Relaxed structures from a DFT study of these cases:
- an antiparallel bilayer of ZrSe2 in AbC AcB stacking; at +4% biaxial strain, sites lettered from the bottom, anions in capitals
- an antiparallel bilayer of ZrSe2 midway between AbC AcB and AbC BaC stacking; at +4% biaxial strain, sites lettered from the bottom, anions in capitals
- an antiparallel bilayer of ZrSe2 in AbC CbA stacking; at +4% biaxial strain, sites lettered from the bottom, anions in capitals
- an antiparallel bilayer of ZrSe2 sliding from AbC AcB to AbC BaC stacking; at +4% biaxial strain, sites lettered from the bottom, anions in capitals
- an antiparallel bilayer of ZrSe2 with its upper layer shifted 1/6 of the cell's long diagonal from AbC CbA stacking; at +4% biaxial strain, sites lettered from the bottom, anions in capitals
- an antiparallel bilayer of ZrSe2 with its upper layer shifted 5/12 of the cell's long diagonal from AbC CbA stacking; at +4% biaxial strain, sites lettered from the bottom, anions in capitals

They can include metastable forms, forms that only their symmetry keeps from distorting, and reference structures, such as a clean host or a free molecule. Many lattices were held, and may come from another functional.

A free-standing sheet (2 Se and 1 Zr atoms), relaxed in r2SCAN+rVV10:
3
Lattice="3.4148 -1.9715 0 3.4148 1.9715 0 0 0 18" pbc="T T F"
Se 0 0 7.502
Zr 2.277 0 9
Se 4.553 0 10.498

A free-standing sheet (4 Se and 2 Zr atoms), relaxed in r2SCAN+rVV10:
6
Lattice="3.4148 -1.9715 0 3.4148 1.9715 0 0 0 24" pbc="T T F"
Se 0 0 7.141
Zr 2.277 0 8.64
Se 4.553 0 10.137
Se 4.553 0 13.863
Zr 2.277 0 15.36
Se 0 0 16.859

A free-standing sheet (4 Se and 2 Zr atoms), relaxed in r2SCAN+rVV10 with the layers' lateral shift held:
6
Lattice="3.4148 -1.9715 0 3.4148 1.9715 0 0 0 24" pbc="T T F"
Se 0 0 7.266
Zr 2.281 0 8.765
Se 4.549 0 10.262
Se 5.697 0 13.738
Zr 3.409 0 15.235
Se 1.139 0 16.734

A free-standing sheet (4 Se and 2 Zr atoms), relaxed in r2SCAN+rVV10:
6
Lattice="3.4148 -1.9715 0 3.4148 1.9715 0 0 0 24" pbc="T T F"
Se 0 0 7.424
Zr 2.277 0 8.922
Se 4.553 0 10.421
Se 0 0 13.579
Zr 4.553 0 15.078
Se 2.277 0 16.576

A free-standing sheet (4 Se and 2 Zr atoms), relaxed in r2SCAN+rVV10 with the layers' lateral shift held:
6
Lattice="3.4148 -1.9715 0 3.4148 1.9715 0 0 0 24" pbc="T T F"
Se 6.829 0 7.391
Zr 2.276 0 8.89
Se 4.554 0 10.389
Se 0.567 0 13.611
Zr 5.125 0 15.11
Se 2.846 0 16.608

A free-standing sheet (4 Se and 2 Zr atoms), relaxed in r2SCAN+rVV10 with the layers' lateral shift held:
6
Lattice="3.4148 -1.9715 0 3.4148 1.9715 0 0 0 24" pbc="T T F"
Se -0.001 0 7.371
Zr 2.277 0 8.869
Se 4.553 0 10.369
Se 1.138 0 13.631
Zr 5.692 0 15.131
Se 3.414 0 16.629

A free-standing sheet (2 Se and 1 Zr atoms), relaxed in r2SCAN+rVV10:
3
Lattice="3.3909 -1.9715 0 3.3909 1.9715 0 0 0 18" pbc="T T F"
Se 6.779 0 7.495
Zr 2.261 0 9
Se 4.524 0 10.505

A free-standing sheet (2 Se and 1 Zr atoms), relaxed in r2SCAN+rVV10:
3
Lattice="3.4387 -1.9715 0 3.4387 1.9715 0 0 0 18" pbc="T T F"
Se 0.003 0 7.508
Zr 2.292 0 9
Se 4.582 0 10.492

A free-standing sheet (2 Se and 1 Zr atoms), relaxed in rev-vdW-DF2:
3
Lattice="3.3941 -1.9596 0 3.3941 1.9596 0 0 0 18" pbc="T T F"
Se 0 0 7.48
Zr 2.263 0 9
Se 4.525 0 10.52

A free-standing sheet (4 Se and 2 Zr atoms), relaxed in rev-vdW-DF2:
6
Lattice="3.3941 -1.9596 0 3.3941 1.9596 0 0 0 24" pbc="T T F"
Se 0 0 7.161
Zr 2.263 0 8.683
Se 4.525 0 10.202
Se 4.525 0 13.798
Zr 2.263 0 15.317
Se 0 0 16.839

A free-standing sheet (4 Se and 2 Zr atoms), relaxed in rev-vdW-DF2 with the layers' lateral shift held:
6
Lattice="3.3941 -1.9596 0 3.3941 1.9596 0 0 0 24" pbc="T T F"
Se -0.001 0 7.273
Zr 2.268 0 8.794
Se 4.52 0 10.315
Se 5.663 0 13.685
Zr 3.386 0 15.206
Se 1.133 0 16.727

A free-standing sheet (4 Se and 2 Zr atoms), relaxed in rev-vdW-DF2:
6
Lattice="3.3941 -1.9596 0 3.3941 1.9596 0 0 0 24" pbc="T T F"
Se 0 0 7.421
Zr 2.263 0 8.941
Se 4.525 0 10.464
Se 0 0 13.536
Zr 4.525 0 15.059
Se 2.263 0 16.579

A free-standing sheet (4 Se and 2 Zr atoms), relaxed in rev-vdW-DF2 with the layers' lateral shift held:
6
Lattice="3.3941 -1.9596 0 3.3941 1.9596 0 0 0 24" pbc="T T F"
Se 6.787 0 7.395
Zr 2.263 0 8.916
Se 4.526 0 10.438
Se 0.562 0 13.562
Zr 5.096 0 15.085
Se 2.827 0 16.605

A free-standing sheet (4 Se and 2 Zr atoms), relaxed in rev-vdW-DF2 with the layers' lateral shift held:
6
Lattice="3.3941 -1.9596 0 3.3941 1.9596 0 0 0 24" pbc="T T F"
Se 6.787 0 7.375
Zr 2.265 0 8.895
Se 4.524 0 10.418
Se 1.13 0 13.582
Zr 5.659 0 15.105
Se 3.393 0 16.625

A free-standing sheet (2 Se and 1 Zr atoms), relaxed in rev-vdW-DF2:
3
Lattice="3.3703 -1.9596 0 3.3703 1.9596 0 0 0 18" pbc="T T F"
Se 6.738 0 7.473
Zr 2.247 0 9
Se 4.497 0 10.527

A free-standing sheet (2 Se and 1 Zr atoms), relaxed in rev-vdW-DF2:
3
Lattice="3.4178 -1.9596 0 3.4178 1.9596 0 0 0 18" pbc="T T F"
Se 0.003 0 7.486
Zr 2.279 0 9
Se 4.554 0 10.514

A free-standing sheet (2 Se and 1 Zr atoms), relaxed in optB86b-vdW:
3
Lattice="3.3893 -1.9568 0 3.3893 1.9568 0 0 0 18" pbc="T T F"
Se 0 0 7.478
Zr 2.26 0 9
Se 4.519 0 10.522

A free-standing sheet (4 Se and 2 Zr atoms), relaxed in optB86b-vdW:
6
Lattice="3.3893 -1.9568 0 3.3893 1.9568 0 0 0 24" pbc="T T F"
Se 0 0 7.157
Zr 2.26 0 8.681
Se 4.519 0 10.202
Se 4.519 0 13.798
Zr 2.26 0 15.319
Se 0 0 16.843

A free-standing sheet (4 Se and 2 Zr atoms), relaxed in optB86b-vdW with the layers' lateral shift held:
6
Lattice="3.3893 -1.9568 0 3.3893 1.9568 0 0 0 24" pbc="T T F"
Se 0 0 7.267
Zr 2.265 0 8.791
Se 4.514 0 10.314
Se 5.655 0 13.686
Zr 3.382 0 15.209
Se 1.131 0 16.732

A free-standing sheet (4 Se and 2 Zr atoms), relaxed in optB86b-vdW:
6
Lattice="3.3893 -1.9568 0 3.3893 1.9568 0 0 0 24" pbc="T T F"
Se 0 0 7.414
Zr 2.26 0 8.937
Se 4.519 0 10.463
Se 0 0 13.538
Zr 4.519 0 15.063
Se 2.26 0 16.585

A free-standing sheet (4 Se and 2 Zr atoms), relaxed in optB86b-vdW with the layers' lateral shift held:
6
Lattice="3.3893 -1.9568 0 3.3893 1.9568 0 0 0 24" pbc="T T F"
Se 6.778 0 7.388
Zr 2.26 0 8.911
Se 4.52 0 10.436
Se 0.561 0 13.564
Zr 5.089 0 15.089
Se 2.823 0 16.612

A free-standing sheet (4 Se and 2 Zr atoms), relaxed in optB86b-vdW with the layers' lateral shift held:
6
Lattice="3.3893 -1.9568 0 3.3893 1.9568 0 0 0 24" pbc="T T F"
Se 6.778 0 7.369
Zr 2.262 0 8.891
Se 4.518 0 10.416
Se 1.129 0 13.584
Zr 5.651 0 15.109
Se 3.388 0 16.631

A free-standing sheet (2 Se and 1 Zr atoms), relaxed in optB86b-vdW:
3
Lattice="3.3656 -1.9568 0 3.3656 1.9568 0 0 0 18" pbc="T T F"
Se 6.728 0 7.471
Zr 2.244 0 9
Se 4.49 0 10.529

A free-standing sheet (2 Se and 1 Zr atoms), relaxed in optB86b-vdW:
3
Lattice="3.413 -1.9568 0 3.413 1.9568 0 0 0 18" pbc="T T F"
Se 0.003 0 7.484
Zr 2.275 0 9
Se 4.548 0 10.516

A free-standing sheet (2 Se and 1 Zr atoms), relaxed in LDA:
3
Lattice="3.3409 -1.9288 0 3.3409 1.9288 0 0 0 18" pbc="T T F"
Se 0 0 7.498
Zr 2.227 0 9
Se 4.454 0 10.502

A free-standing sheet (4 Se and 2 Zr atoms), relaxed in LDA:
6
Lattice="3.3409 -1.9288 0 3.3409 1.9288 0 0 0 24" pbc="T T F"
Se 0 0 7.271
Zr 2.227 0 8.774
Se 4.454 0 10.277
Se 4.454 0 13.723
Zr 2.227 0 15.226
Se 0 0 16.729

A free-standing sheet (4 Se and 2 Zr atoms), relaxed in LDA with the layers' lateral shift held:
6
Lattice="3.3409 -1.9288 0 3.3409 1.9288 0 0 0 24" pbc="T T F"
Se 6.681 0 7.373
Zr 2.231 0 8.876
Se 4.452 0 10.381
Se 5.572 0 13.619
Zr 3.335 0 15.124
Se 1.116 0 16.627

A free-standing sheet (4 Se and 2 Zr atoms), relaxed in LDA:
6
Lattice="3.3409 -1.9288 0 3.3409 1.9288 0 0 0 24" pbc="T T F"
Se 0 0 7.521
Zr 2.227 0 9.023
Se 4.454 0 10.533
Se 0 0 13.468
Zr 4.454 0 14.977
Se 2.227 0 16.478

A free-standing sheet (4 Se and 2 Zr atoms), relaxed in LDA with the layers' lateral shift held:
6
Lattice="3.3409 -1.9288 0 3.3409 1.9288 0 0 0 24" pbc="T T F"
Se 6.681 0 7.496
Zr 2.228 0 8.998
Se 4.454 0 10.506
Se 0.553 0 13.494
Zr 5.016 0 15.002
Se 2.782 0 16.503

A free-standing sheet (4 Se and 2 Zr atoms), relaxed in LDA with the layers' lateral shift held:
6
Lattice="3.3409 -1.9288 0 3.3409 1.9288 0 0 0 24" pbc="T T F"
Se 6.68 0 7.476
Zr 2.231 0 8.977
Se 4.452 0 10.485
Se 1.112 0 13.515
Zr 5.572 0 15.023
Se 3.339 0 16.524

A free-standing sheet (2 Se and 1 Zr atoms), relaxed in LDA:
3
Lattice="3.3175 -1.9288 0 3.3175 1.9288 0 0 0 18" pbc="T T F"
Se 6.632 0 7.491
Zr 2.212 0 9
Se 4.427 0 10.509

A free-standing sheet (2 Se and 1 Zr atoms), relaxed in LDA:
3
Lattice="3.3642 -1.9288 0 3.3642 1.9288 0 0 0 18" pbc="T T F"
Se 0.003 0 7.504
Zr 2.243 0 9
Se 4.483 0 10.496

A free-standing sheet (4 Se and 2 Zr atoms), relaxed in r2SCAN+rVV10 with the layers' lateral shift held:
6
Lattice="3.4148 -1.9715 0 3.4148 1.9715 0 0 0 24" pbc="T T F"
Se 3.414 1.97 7.328
Zr 2.278 -0.003 8.827
Se 4.553 0.004 10.325
Se 1.138 0.488 13.675
Zr 5.692 0.496 15.173
Se 3.414 0.494 16.672
